Relaxed structures: amorphous SiO2/HfO2 with an oxide layer of 75% Ce and 25% Y

Each slab has the added oxide between SiO2 below and HfO2 above. Learned potentials melted, quenched and relaxed it. DFT then relaxed only its middle, for up to 12 steps.

A slab (Ce6Hf24O111Si24Y2), relaxed in r2SCAN:
167
Lattice="10.5 0 0 0 10.5 0 0 0 29" pbc="T T F"
O 3.696 0.195 5.049
O 1.957 2.213 5.087
O 0.95 10.071 5.136
O 6.264 9.827 5.249
O 7.103 7.134 5.422
O 8.821 9.131 5.432
Si 2.177 0.62 5.509
O 6.562 4.452 5.517
O 9.173 5.46 5.513
O 1.336 4.87 5.603
O 0.394 7.495 5.764
Si 5.102 0.3 5.905
O 3.919 3.954 5.861
Si 7.304 8.705 5.877
Si 10.387 9.056 5.92
O 5.554 1.892 6.025
Si 2.313 3.588 5.953
Si 7.601 5.665 5.959
Si 0.138 5.901 6.114
Si 5.445 3.518 6.319
O 2.238 0.575 7.117
O 4.855 10.169 7.39
O 2.057 3.175 7.5
O 6.982 8.707 7.49
O 10.259 9.547 7.463
O 7.612 5.646 7.582
O 0.058 5.784 7.728
O 5.776 3.847 7.909
Si 1.889 1.726 8.185
O 4.657 7.613 8.295
Si 5.565 8.991 8.255
O 0.335 1.472 8.581
Si 6.919 4.729 8.713
O 2.257 6.835 8.7
Si 10.296 10.442 8.791
Si 0.971 5.912 9.049
O 8.772 0.103 9.322
O 2.986 2.15 9.319
O 3.888 4.981 9.314
Si 3.764 6.651 9.281
O 8.09 3.815 9.39
O 1.432 4.441 9.591
O 6.428 1.414 9.686
Si 2.891 3.776 9.779
O 5.489 9.487 9.795
O 0.737 9.707 9.876
O 6.342 5.594 9.994
Si 7.873 0.972 10.309
O 0.208 6.562 10.302
Si 5.667 0.312 10.699
O 3.942 7.129 10.81
Si 8.534 3.659 10.957
O 8.738 2.045 11.136
O 1.75 0.989 11.435
O 3.05 3.357 11.354
O 9.913 4.32 11.353
Si 1.233 9.944 11.42
O 7.116 0.105 11.524
O 4.425 0.957 11.455
Si 6.281 5.42 11.662
Si 10.466 5.794 11.725
O 2.537 9.055 11.753
Si 3.074 1.778 11.88
O 7.372 4.222 11.921
Si 3.723 8.041 12.148
O 4.91 4.898 12.305
O 6.686 6.788 12.429
O 9.408 6.71 12.505
O 0.039 9.706 12.454
O 5.113 8.83 12.561
O 1.235 5.61 12.709
O 3.022 2.097 13.44
O 3.357 7.13 13.421
Si 6.345 8.068 13.406
Ce 8.97 0.382 13.519
Ce 3.133 4.74 13.487
O 7.662 8.95 13.738
O 9.923 2.086 13.784
Ce 10.069 7.297 14.422
O 5.772 7.609 14.87
O 5.036 2.24 15.217
O 9.732 5.343 15.217
O 9.935 9.484 15.205
O 4.083 5.448 15.267
O 3.101 9.972 15.309
Hf 3.129 1.488 15.389
O 1.463 7.737 15.43
O 2.247 3.591 15.5
O 8.296 0.889 15.652
Y 10.335 2.971 15.711
Ce 3.761 7.666 15.716
O 1.142 1.108 15.998
O 8.076 3.443 16.057
O 8.482 7.575 16.288
Hf 1.212 9.63 16.296
Hf 6.591 2.068 16.377
Ce 7.884 5.486 16.489
O 6.292 0.01 16.745
Hf 8.339 9.575 16.661
Hf 3.683 4.242 16.892
O 5.664 3.964 17.27
O 3.473 2.061 17.359
O 3.4 6.223 17.64
O 2.679 8.804 17.557
O 10.23 9.314 17.768
O 10.089 2.513 18.009
O 9.61 5.373 17.992
O 6.253 8.48 18.198
O 6.556 1.937 18.409
O 7.175 5.563 18.608
O 2.823 4.03 18.745
O 8.219 10.402 18.657
Hf 6.147 10.451 18.709
O 1.672 0.387 19.105
Y 10.037 7.281 19.144
Ce 10.078 0.777 19.312
Hf 2.989 2.048 19.321
Hf 6.279 3.775 19.306
O 4.279 0.243 19.4
Hf 10.109 4.043 19.381
Hf 2.896 9.259 19.413
Hf 2.999 5.848 19.608
Hf 6.297 7.048 19.556
O 4.971 5.36 19.833
O 0.958 5.545 19.753
O 8.249 3.368 20.018
O 4.367 7.92 20.015
O 1.307 8.189 20.045
O 1.054 2.696 20.081
O 4.685 2.791 20.104
O 8.13 7.831 20.056
O 2.894 1.455 21.665
O 6.399 1.456 21.666
O 9.897 1.455 21.667
O 2.902 6.706 21.666
O 6.403 6.705 21.662
O 9.899 6.704 21.664
O 2.903 3.983 21.866
O 6.404 3.984 21.863
O 9.902 3.983 21.864
O 2.902 9.234 21.86
O 6.4 9.233 21.857
O 9.902 9.233 21.86
Hf 1.152 8.122 22.147
Hf 4.651 8.122 22.145
Hf 8.151 8.121 22.145
Hf 1.151 2.871 22.151
Hf 4.654 2.873 22.15
Hf 8.152 2.871 22.152
Hf 6.4 0.206 23.249
Hf 6.404 5.46 23.25
Hf 2.9 0.209 23.25
Hf 9.9 0.207 23.25
Hf 2.903 5.457 23.252
Hf 9.902 5.457 23.252
O 1.149 1.503 23.624
O 4.648 1.504 23.622
O 8.15 1.504 23.627
O 1.152 6.752 23.62
O 4.654 6.753 23.619
O 8.151 6.756 23.623
O 1.151 4.311 23.68
O 4.655 4.313 23.676
O 8.152 4.314 23.677
O 1.15 9.562 23.672
O 4.651 9.562 23.673
O 8.149 9.563 23.669

A slab (Ce6Hf24O111Si24Y2), relaxed in r2SCAN:
167
Lattice="10.5 0 0 0 10.5 0 0 0 30" pbc="T T F"
O 8.274 3.358 5.471
O 6.327 1.685 5.552
O 5.627 4.313 5.786
O 10.084 5.055 5.88
O 4.597 10.316 5.912
O 1.891 0.118 6.011
Si 6.782 3.162 6.042
O 0.167 2.249 6.185
Si 9.652 3.538 6.326
O 1.067 7.062 6.332
O 9.786 10.264 6.311
O 9.02 7.674 6.352
O 7.184 9.766 6.414
Si 5.993 0.391 6.48
O 3.303 5.57 6.627
O 3.271 8.268 6.552
Si 3.222 9.884 6.632
Si 0.534 0.724 6.714
Si 10.114 6.482 6.69
Si 8.67 9.215 6.842
Si 2.508 6.942 7.044
Si 4.653 4.762 7.051
O 6.888 3.154 7.67
O 4.352 3.371 7.888
O 9.363 3.619 7.91
O 5.704 0.952 8.004
O 5.41 5.811 8.017
O 3.261 10.345 8.184
O 0.81 0.624 8.344
O 9.987 6.098 8.282
Si 5.638 2.513 8.477
O 8.748 9.251 8.464
O 2.224 7.022 8.637
Si 9.175 4.836 8.948
O 6.569 7.898 8.962
Si 2.168 0.381 9.233
O 7.698 5.417 9.212
Si 6.348 6.304 9.217
Si 7.721 8.85 9.598
O 2.803 1.827 9.836
O 5.836 3.016 10.026
O 2.296 4.58 10.038
Si 2.195 6.257 10.129
O 7.033 10.144 10.258
O 9.618 4.236 10.362
O 1.792 9.838 10.371
O 5.682 5.756 10.629
Si 2.125 3.051 10.714
O 8.56 1.723 10.766
O 8.435 7.992 10.755
O 0.654 2.376 10.852
O 0.766 6.546 10.908
O 3.303 7.039 11.055
Si 9.67 2.831 11.194
Si 5.992 4.167 11.178
Si 7.656 0.573 11.449
O 7.447 4.336 11.809
O 4.351 9.704 11.984
O 6.388 1.071 12.294
O 2.571 3.241 12.262
Ce 5.117 7.629 12.302
Si 8.604 8.466 12.313
Ce 1.952 9.125 12.332
O 5.001 3.891 12.384
O 8.551 10.081 12.37
Si 0.304 6.548 12.488
O 10.129 8.068 12.705
O 9.412 3.088 12.785
O 9.568 5.615 12.89
Si 5.12 0.281 12.997
Si 8.489 4.402 13.066
O 7.397 7.729 13.083
O 1.041 0.173 13.249
O 4.127 1.496 13.327
Si 3.851 3.097 13.25
O 1.609 6.635 13.371
O 4.845 6.77 14.007
O 5.576 9.805 14.183
O 7.668 4.633 14.408
O 2.495 8.925 14.476
O 3.902 3.715 14.727
Y 7.057 6.67 15.093
Hf 1.271 10.393 15.186
Y 2.742 6.846 15.335
O 2.329 1.372 15.729
O 9.946 10.487 15.786
O 1.599 4.973 15.859
Ce 5.934 3.426 16.05
O 7.777 2.476 16.141
O 5.05 1.464 16.272
O 8.876 7.121 16.271
Ce 5.304 9.958 16.495
O 6.563 8.113 16.577
O 6.004 5.572 16.71
O 4.019 7.826 16.762
Ce 2.457 3.087 16.907
O 1.13 7.562 16.858
Hf 8.944 1.195 17.012
Ce 10.421 5.666 16.97
O 0.136 2.649 17.169
O 7.433 10.323 17.268
O 4.581 3.611 17.806
Hf 8.221 8.346 17.768
Hf 5.298 7.069 18.071
O 1.463 4.735 18.436
O 9.601 9.734 18.438
O 1.951 10.142 18.391
O 9.152 4.577 18.528
Hf 0.926 8.489 18.683
O 5.351 9.152 18.677
O 9.778 7.14 18.881
O 8.851 1.817 18.977
O 2.093 2.309 19.03
O 7.254 7.028 19.028
Hf 0.089 3.098 19.189
O 4.299 5.838 19.25
O 5.545 1.887 19.64
Hf 5.266 3.88 19.708
O 2.053 7.37 19.799
Hf 8.673 5.747 20.027
Hf 5.553 0.031 20.142
Hf 1.998 0.607 20.139
Hf 2.293 5.501 20.116
Hf 9.229 0.282 20.205
O 7.123 4.495 20.489
O 0.235 1.651 20.603
O 0.223 4.649 20.642
O 0.426 9.617 20.604
O 7.414 9.873 20.612
O 3.618 4.005 20.744
O 3.698 10.082 20.685
O 2.016 0.42 22.301
O 5.517 0.423 22.303
O 9.008 0.424 22.303
O 2.017 5.671 22.306
O 5.518 5.675 22.308
O 9.009 5.675 22.308
O 2.02 3.144 22.497
O 5.521 3.147 22.503
O 9.019 3.148 22.5
O 2.019 8.394 22.499
O 5.519 8.396 22.503
O 9.018 8.397 22.501
Hf 0.27 4.26 22.789
Hf 3.77 4.26 22.788
Hf 7.269 4.264 22.791
Hf 0.27 9.508 22.785
Hf 3.771 9.509 22.786
Hf 7.269 9.513 22.789
Hf 2.02 1.672 23.884
Hf 5.52 1.674 23.888
Hf 9.018 1.675 23.887
Hf 2.019 6.923 23.889
Hf 5.52 6.924 23.892
Hf 9.018 6.925 23.892
O 0.267 0.379 24.254
O 3.768 0.378 24.257
O 7.267 0.38 24.264
O 0.271 2.82 24.314
O 3.769 2.819 24.314
O 7.27 2.821 24.315
O 0.268 5.629 24.26
O 3.769 5.629 24.262
O 7.267 5.631 24.27
O 0.27 8.071 24.314
O 3.769 8.071 24.316
O 7.27 8.073 24.317

A slab (Ce6Hf24O111Si24Y2), relaxed in r2SCAN:
167
Lattice="10.5 0 0 0 10.5 0 0 0 30" pbc="T T F"
O 10.432 10.447 5.295
O 2.629 0.649 5.396
O 0.204 5.222 5.393
O 7.85 9.579 5.418
O 2.8 4.302 5.513
O 0.784 2.546 5.573
O 5.471 4.987 5.625
O 8.093 5.905 5.584
O 9.876 7.841 5.747
O 6.049 7.687 5.777
O 5.212 10.276 5.792
Si 1.084 0.961 5.877
Si 1.238 4.073 5.974
Si 9.383 9.387 5.988
O 4.524 2.376 6.108
Si 6.55 6.152 6.091
Si 9.622 6.257 6.093
Si 4.257 4.004 6.208
Si 6.425 9.243 6.176
Si 4.026 0.804 6.264
O 1.032 0.646 7.464
O 1.184 4.244 7.586
O 9.28 9.691 7.593
O 6.723 6.075 7.685
O 9.85 6.064 7.712
O 3.598 0.367 7.798
O 4.113 4.438 7.765
O 6.734 9.429 7.778
Si 8.024 10.09 8.542
Si 2.177 0.593 8.586
O 7.815 1.216 8.632
Si 0.467 5.274 8.606
O 5.628 2.714 8.912
Si 4.646 3.956 9.224
O 1.458 6.367 9.325
Si 6.473 6.378 9.28
O 2.069 1.909 9.517
O 1.885 9.823 9.521
Si 6.551 1.606 9.605
O 5.8 7.82 9.704
O 10.221 4.452 9.797
O 5.417 5.23 9.874
O 7.908 6.168 9.918
O 5.754 0.253 10.026
O 7.862 9.399 10.006
O 9.988 0.383 10.086
Ce 10.047 2.175 10.144
Si 6.294 9.2 10.435
O 3.767 3.362 10.464
O 7.422 2.32 10.784
Si 1.952 6.769 10.868
O 2.877 8.147 11.029
Si 2.331 9.677 11.061
Si 2.703 2.2 11.169
O 3.25 0.552 11.371
O 2.758 5.56 11.483
Ce 9.159 5.863 11.595
O 1.146 2.453 11.698
O 0.622 7.06 11.781
O 5.809 9.176 11.983
O 8.183 7.672 12.175
Si 7.406 2.889 12.337
O 7.63 4.469 12.306
O 1.253 9.785 12.272
Y 4.365 4.749 12.531
O 3.313 2.667 12.73
O 5.222 6.627 12.845
O 8.748 2.092 12.896
O 6.014 2.571 12.98
Si 5.434 8.128 13.24
O 10.478 4.883 13.282
O 8.387 10.022 13.397
Si 8.171 8.409 13.583
Ce 4.592 0.938 13.652
Si 1.314 10.158 13.844
O 4.167 8.91 13.903
Si 9.001 0.879 13.952
Ce 1.218 3.247 14.03
O 0.102 0.73 14.094
Y 0.941 6.681 14.086
O 2.678 5.208 14.291
O 6.694 8.313 14.278
O 2.538 0.544 14.388
O 9.283 7.694 14.515
O 1.419 8.816 14.74
O 8.457 1.363 15.394
O 5.263 3.75 15.43
O 4.944 0.489 15.515
O 0.09 3.28 15.763
O 2.564 3.105 15.861
Hf 3.701 4.784 16.03
Ce 3.417 9.126 15.994
O 4.22 6.807 16.069
O 0.337 6.55 16.258
O 7.455 6.302 16.461
O 9.251 9.589 16.522
Hf 8.977 7.552 16.599
Si 8.934 0.625 16.805
O 5.221 8.884 17.09
Ce 6.367 3.01 17.169
Hf 1.212 3.012 17.389
Hf 5.786 6.889 17.377
O 10.114 1.429 17.617
O 7.591 0.881 17.672
O 2.319 1.339 17.787
O 2.455 4.824 17.785
O 5.043 4.847 17.829
O 2.332 8.083 17.874
Hf 1.032 6.357 18.109
O 7.408 8.27 18.087
O 5.176 1.551 18.287
Hf 6.087 10.199 18.352
O 7.564 4.036 18.472
O 10.487 4.56 18.555
O 9.799 7.288 18.552
O 4.684 6.976 19.141
O 4.313 9.975 19.368
Hf 3.271 1.283 19.468
Hf 3.883 5.038 19.615
Hf 10.277 1.12 19.678
Hf 3.217 8.351 19.696
Hf 8.931 4.434 19.844
Hf 8.464 8.237 19.819
O 9.581 9.827 19.812
O 1.373 2.417 19.928
O 3.845 3.138 19.933
O 2.158 6.387 19.94
O 6.962 9.732 20.07
O 1.819 10.009 20.065
O 9.018 2.512 20.235
O 7.932 6.313 20.411
O 5.081 5.126 21.436
O 10.454 4.747 21.529
O 5.072 8.244 21.452
O 10.476 7.982 21.642
O 2.509 8.152 21.709
O 0.108 1.008 21.757
O 5.321 1.186 21.766
O 2.587 4.69 21.768
O 2.527 1.034 21.854
Hf 1.687 2.897 21.996
Hf 1.48 6.352 22.014
Hf 6.513 9.847 22.002
O 7.782 4.39 22.058
Hf 1.398 9.848 22.078
Hf 6.723 6.217 22.185
O 7.758 8.242 22.229
O 7.832 0.758 22.654
Hf 6.634 2.695 23.144
Hf 3.997 8.125 23.123
Hf 9.361 4.576 23.242
Hf 4.116 4.826 23.277
Hf 9.419 7.917 23.28
Hf 4.048 0.939 23.376
Hf 9.593 1.238 23.375
O 3.273 2.902 23.446
O 0.357 2.901 23.521
O 0.166 6.328 23.584
O 2.853 6.443 23.613
O 5.345 6.654 23.559
O 5.292 9.662 23.572
O 8.226 6.268 23.703
O 2.742 9.785 23.685
O 10.265 9.813 23.728
O 8.444 2.848 24.084
O 5.805 4.181 24.063
O 5.574 1.629 24.384

A slab (Ce6Hf24O111Si24Y2), relaxed in r2SCAN:
167
Lattice="10.5 0 0 0 10.5 0 0 0 30" pbc="T T F"
O 8.019 7.15 5.465
O 6.321 9.27 5.571
O 5.318 6.712 5.717
O 8.17 0.663 5.92
O 4.869 4.063 5.858
Si 6.573 7.713 6.043
O 5.598 1.404 6.092
O 0.346 6.641 6.112
O 3.066 2.214 6.27
Si 6.651 0.181 6.357
O 2.818 5.676 6.364
O 0.367 1.914 6.508
Si 4.449 5.534 6.458
Si 9.285 6.987 6.504
Si 4.62 2.615 6.59
O 8.524 3.012 6.69
Si 9.27 1.555 6.786
O 1.88 10.378 6.836
Si 1.857 1.486 7.067
Si 1.638 6.504 7.114
O 9.398 8.479 7.156
O 8.886 5.684 7.386
O 2.342 7.92 7.434
O 6.735 7.722 7.663
Si 8.494 4.187 7.802
O 6.513 10.289 7.955
O 9.37 0.597 8.109
O 4.791 5.529 8.053
Si 1.972 9.331 8.069
O 4.869 2.918 8.192
Si 9.541 9.507 8.412
O 7.057 4.287 8.503
O 1.124 5.967 8.581
O 2.27 1.735 8.655
O 9.59 3.572 8.83
Si 5.484 4.293 8.847
Si 6.81 8.898 8.773
O 0.569 9.319 8.905
O 3.149 9.835 9.061
O 8.329 9.085 9.388
Si 2.776 0.749 9.857
O 5.947 8.436 10.039
Si 1.316 5.701 10.153
Si 10.004 3.539 10.404
O 5.041 4.432 10.382
O 1.051 4.114 10.508
O 2.839 6.051 10.601
O 3.852 1.448 10.839
O 0.118 6.562 10.825
O 9.902 2.023 10.919
O 1.567 0.524 10.954
O 7.827 6.708 10.977
O 9.105 4.514 11.335
Si 4.203 5.489 11.286
Si 6.492 7.58 11.327
Si 9.23 6.133 11.611
O 5.214 6.648 11.742
Si 0.202 0.911 11.793
O 9.785 10.164 12.169
O 6.842 8.579 12.513
O 3.723 4.621 12.595
Ce 2.978 2.08 12.732
O 0.901 1.678 13.08
O 9.451 6.603 13.119
Ce 8.053 9.946 13.566
O 3.26 10.467 13.819
O 4.637 2.024 14.148
O 2.7 6.58 14.14
Si 3.45 5.176 14.158
O 8.93 1.281 14.293
O 5.815 10.007 14.645
Si 4.527 0.496 14.707
O 2.62 3.899 14.738
O 4.948 5.136 14.848
Ce 2.046 8.613 14.902
O 7.679 5.159 15.012
Si 10.273 1.36 15.214
Y 9.27 6.685 15.196
O 8.685 8.835 15.229
O 0.722 0.044 15.328
O 0.117 2.932 15.403
Si 6.279 5.701 15.606
O 6.281 7.289 15.844
O 6.51 2.475 16.072
O 0.447 7.942 16.116
O 3.526 8.573 16.243
O 4.293 0.543 16.313
Hf 5.539 9.041 16.494
Ce 8.281 3.275 16.643
Hf 1.417 3.996 16.569
Ce 4.569 3.089 16.681
O 9.572 1.192 16.754
O 10.135 5.219 16.787
O 6.302 4.93 17.045
O 3.053 5.08 17.003
O 2.513 2.375 17.167
Ce 9.709 9.618 17.217
O 7.158 9.945 17.224
Y 3.065 0.408 18.384
O 7.847 2.017 18.447
O 4.946 9.518 18.501
O 5.005 1.655 18.578
O 1.052 4.138 18.619
O 4.839 6.82 18.633
O 8.288 6.942 18.571
O 1.153 9.621 18.584
O 8.372 4.422 18.7
O 1.372 6.731 18.733
O 4.768 4.225 18.829
Hf 10.062 5.76 18.908
Hf 6.681 0.429 18.961
Hf 6.532 5.645 19.011
Hf 3.162 5.665 18.965
O 8.679 9.861 19.265
O 2.866 1.924 20.07
Hf 1.486 8.299 20.088
Hf 8.294 2.992 20.206
Hf 8.187 8.226 20.23
Hf 4.791 8.326 20.173
O 10.05 1.996 20.322
Hf 4.754 2.858 20.265
Hf 1.208 3.047 20.293
O 10.084 7.538 20.365
O 6.496 7.125 20.469
O 3.128 7.162 20.453
O 3.096 9.688 20.547
O 6.572 1.863 20.61
O 6.572 4.447 20.645
O 6.485 9.672 20.632
O 2.968 4.465 20.658
O 10.058 4.652 20.665
O 1.284 3.398 22.309
O 4.779 3.399 22.311
O 8.289 3.402 22.311
O 1.279 8.649 22.304
O 4.789 8.65 22.305
O 8.284 8.651 22.304
O 1.288 0.677 22.492
O 4.782 0.678 22.497
O 8.285 0.677 22.497
O 1.285 5.923 22.502
O 4.784 5.926 22.499
O 8.282 5.926 22.5
Hf 3.034 4.806 22.794
Hf 6.533 4.81 22.791
Hf 10.034 4.807 22.794
Hf 3.034 10.06 22.783
Hf 6.534 10.06 22.785
Hf 10.036 10.058 22.784
Hf 1.287 2.142 23.89
Hf 4.783 2.143 23.892
Hf 8.287 2.143 23.89
Hf 1.284 7.393 23.889
Hf 4.785 7.394 23.888
Hf 8.284 7.397 23.889
O 3.034 0.99 24.317
O 6.534 0.996 24.313
O 10.038 0.993 24.311
O 3.03 3.433 24.268
O 6.534 3.436 24.262
O 10.039 3.435 24.268
O 3.036 6.243 24.32
O 6.533 6.246 24.317
O 10.032 6.245 24.317
O 3.032 8.684 24.251
O 6.536 8.689 24.26
O 10.033 8.687 24.259

A slab (Ce6Hf24O111Si24Y2), relaxed in r2SCAN:
167
Lattice="10.5 0 0 0 10.5 0 0 0 30" pbc="T T F"
O 5.676 0.878 5.442
O 5.989 3.707 5.575
O 4.788 8.552 5.658
O 7.83 5.786 5.85
O 5.156 6.067 6.205
Si 5.959 2.256 6.325
O -0.001 6.681 6.297
O 2.629 6.923 6.337
Si 5.198 10.013 6.261
Si 6.423 5.077 6.351
Si 4.192 7.309 6.564
O 2.158 2.069 6.719
O 1.403 4.589 6.714
Si 8.938 6.659 6.705
O 8.448 8.192 6.698
O 8.978 0.225 6.933
O 7.445 2.252 6.948
O 3.774 10.405 6.931
Si 1.363 6.176 7.037
O 10.113 2.678 7.24
O 6.44 9.789 7.283
O 4.737 2.256 7.425
Si 1.163 3.161 7.401
Si 3.377 1.341 7.515
Si 8.837 1.728 7.545
Si 8.029 9.513 7.491
O 6.666 4.734 7.945
O 8.926 6.031 8.215
O 4.245 7.67 8.162
O 1.363 6.406 8.665
O 6.693 7.176 8.786
Si 7.486 5.762 8.899
O 2.813 1.052 9.012
O 1.645 3.34 8.956
O 8.263 9.516 9.101
O 8.643 1.626 9.153
Si 5.213 7.354 9.402
Si 2.206 2.23 9.969
Si 8.239 0.342 10.086
Si 1.197 6.744 10.22
O 4.928 6.024 10.333
O 7.692 5.257 10.415
O 0.785 8.268 10.352
O 4.908 8.597 10.396
O 6.835 0.319 10.841
O 3.367 2.902 10.812
O 1.215 1.417 10.93
O 0.487 5.463 10.908
O 2.629 6.786 11.047
Ce 2.597 9.397 11.043
O 9.364 0.446 11.258
O 9.956 3.178 11.628
Si 3.998 6.19 11.664
Si 10.343 1.586 11.844
Si 7.594 5.769 11.97
Si 10.35 4.657 12.133
O 7.123 7.275 12.096
Si 3.745 3.201 12.343
Ce 6.124 9.373 12.271
O 3.875 4.794 12.426
O 4.131 10.094 12.519
O 9.121 5.605 12.636
O 1.578 9.718 12.6
O 4.996 2.288 12.695
O 4.413 7.264 12.8
O 6.9 4.582 12.864
O 0.042 1.366 13.393
O 2.559 2.771 13.384
O 0.703 4.646 13.551
O 6.713 0.668 13.941
Si 5.518 1.736 14.132
Si 7.237 4.038 14.374
Si 4.426 7.729 14.391
Y 2.578 10.492 14.379
Si 1.788 3.756 14.469
O 5.806 8.593 14.467
O 8.639 3.325 14.664
O 10.085 7.878 14.784
O 3.049 8.402 14.828
O 6.029 3.105 14.877
O 4.456 0.983 15.09
O 2.791 4.714 15.237
Ce 9.6 6.005 15.199
Hf 9.811 1.515 15.266
O 7.366 5.386 15.284
O 4.535 6.455 15.4
O 1.028 2.782 15.49
O 0.786 0.077 15.696
O 8.693 10.384 15.8
O 0.638 5.47 16.262
Ce 6.435 10.348 16.254
Hf 10.185 9.056 16.36
Hf 2.606 6.268 16.537
Ce 6.173 6.545 16.873
O 5.211 8.733 17.023
O 8.479 7.625 17.094
O 1.41 7.99 17.091
O 9.691 2.101 17.192
O 6.713 1.633 17.282
Y 1.103 3.229 17.765
O 4.237 6.561 17.924
O 2.933 2.226 18.247
Ce 8.053 2.985 18.247
O 6.766 4.873 18.241
O 2.29 5.097 18.184
O 10.023 9.619 18.505
O 9.835 4.275 18.567
O 6.917 9.749 18.59
O 3.037 9.85 18.709
Hf 4.577 8.461 18.933
O 6.349 7.317 19.139
Hf 8.337 8.255 19.096
Hf 1.377 8.526 19.093
O 0.01 7.106 19.361
Hf 2.994 1.093 19.724
O 0.928 1.749 19.798
O 8.258 1.523 19.941
O 2.934 7.441 19.887
Hf 2.992 5.473 20.024
O 4.956 1.542 20.052
Hf 6.508 0.398 20.219
Hf 10.012 0.486 20.208
Hf 9.91 5.393 20.201
Hf 6.637 5.547 20.177
O 8.305 6.718 20.399
O 8.155 4.242 20.635
O 4.77 4.737 20.567
O 5.062 9.392 20.639
O 1.295 4.588 20.667
O 8.351 9.538 20.704
O 1.107 9.684 20.692
O 3.022 0.313 22.31
O 6.522 0.317 22.311
O 10.015 0.318 22.311
O 3.023 5.563 22.309
O 6.521 5.566 22.309
O 10.014 5.567 22.31
O 3.027 3.037 22.501
O 6.527 3.04 22.507
O 10.026 3.042 22.507
O 3.028 8.288 22.502
O 6.528 8.29 22.507
O 10.025 8.292 22.507
Hf 1.277 4.154 22.793
Hf 4.777 4.155 22.794
Hf 8.275 4.157 22.796
Hf 1.277 9.404 22.794
Hf 4.778 9.404 22.795
Hf 8.275 9.407 22.798
Hf 3.027 1.568 23.893
Hf 6.527 1.569 23.896
Hf 10.026 1.571 23.896
Hf 3.027 6.817 23.892
Hf 6.527 6.817 23.895
Hf 10.026 6.82 23.895
O 1.273 0.275 24.263
O 4.777 0.275 24.266
O 8.272 0.278 24.271
O 1.279 2.716 24.32
O 4.775 2.716 24.32
O 8.278 2.719 24.322
O 1.273 5.525 24.261
O 4.776 5.524 24.265
O 8.272 5.527 24.268
O 1.279 7.965 24.319
O 4.776 7.966 24.321
O 8.278 7.969 24.323
